Relaxed crystal structures

SrCa2Sc4O9 (R32), relaxed in r2SCAN:
{"group": "R32", "cell": {"a": 5.573, "c": 23.421}, "sites": [["Sr", "3a", 0, 0, 0], ["Ca", "6c", 0, 0, 0.4104], ["Sc", "6c", 0, 0, 0.1553], ["Sc", "6c", 0, 0, 0.2807], ["O", "9d", 0.4386, 0, 0], ["O", "18f", 0.0102, 0.601, 0.443]]}

SrBiO3 (P21/c), relaxed in HSEsol:
{"group": "P2_1/c", "cell": {"a": 5.881, "b": 6.062, "c": 10.244, "beta": 124.91}, "sites": [["Sr", "4e", 0.2359, 0.0504, 0.7506], ["Bi", "2a", 0, 0, 0], ["Bi", "2d", 0.5, 0, 0.5], ["O", "4e", 0.1284, 0.2168, 0.4409], ["O", "4e", 0.2326, 0.6923, 0.4474], ["O", "4e", 0.341, 0.0421, 0.2362]]}
